Trigonal ScSbTe3 from first principles

ScSbTe3 was built from ScInTe3 (P3m1; itself a randomly generated crystal) by replacing In by Sb.

r2SCAN+D3(BJ): meta-GGA DFT (our DFT code), gave the structure
HSE06: hybrid DFT (VASP), at the r2SCAN+D3(BJ) geometry
PBE+D3(BJ): plane-wave DFT (our DFT code), relaxed for itself

Computing times, on virtual CPUs of a shared Intel Xeon (Granite Rapids) server
Method | k-points | One run
r2SCAN+D3(BJ) (our DFT code) | 11×11×4 | 2.4 min on 2 CPUs
r2SCAN+D3(BJ) (GPAW) | 11×11×4 | not given
PBE+D3(BJ) (our DFT code) | 11×11×4 | 2.4 min on 1 CPU
r2SCAN+SOC (our DFT code) | 11×11×4 | 9.4 min on 2 CPUs
HSE06 (VASP) | 6×6×2 | not given
One run is the wall time to compute the 5-atom cell from scratch, at fixed geometry with those k-points, plus any analysis of its bands, orbitals and charges, which differs between methods.

A machine-learned potential finds that this structure, once disturbed, distorts and gains at least 143 meV per atom. The HSE06 k-mesh misses a band edge, which was reached by a step of 0.11 eV along the r2SCAN+D3(BJ) bands. Spin-orbit coupling is left out of the properties listed below, though the crystal holds Te. In PBE+D3(BJ), the conduction edge lies off the points of symmetry and was only roughly located, which at times puts the electron mass 10% or more off. In r2SCAN+D3(BJ), the valence edge lies off the points of symmetry and was only roughly located, which at times puts the hole mass 10% or more off.

Property | Method and value
Band gap (eV) | r2SCAN+D3(BJ) gives 0.89, HSE06 gives 1.24, PBE+D3(BJ) gives 0.69
Formation energy (eV/atom) | r2SCAN+D3(BJ) gives −0.593, PBE+D3(BJ) gives −0.453
Volume per atom (Å³) | r2SCAN+D3(BJ) gives 35.41, PBE+D3(BJ) gives 34.07
Harmonic-mean electron mass (m_e) | PBE+D3(BJ) gives 1.565
Harmonic-mean hole mass (m_e) | r2SCAN+D3(BJ) gives 0.74, PBE+D3(BJ) gives 0.72

In r2SCAN+D3(BJ) the gap is indirect; the valence edge is mainly Te p; the conduction edge is mainly Sc d.

At 0 K, PBE+D3(BJ) finds a vibration that is very soft or unstable.

The crystal is trigonal (P3m1). Its primitive cell in extended XYZ format, in Å:
5
Lattice="4.3385 0 0 -2.1693 3.7573 0 0 0 10.8602" pbc="T T T"
Sc 0 2.505 6.492
Sb 2.169 1.252 1.928
Te 0 0 0.279
Te 0 2.505 3.801
Te 2.169 1.252 7.783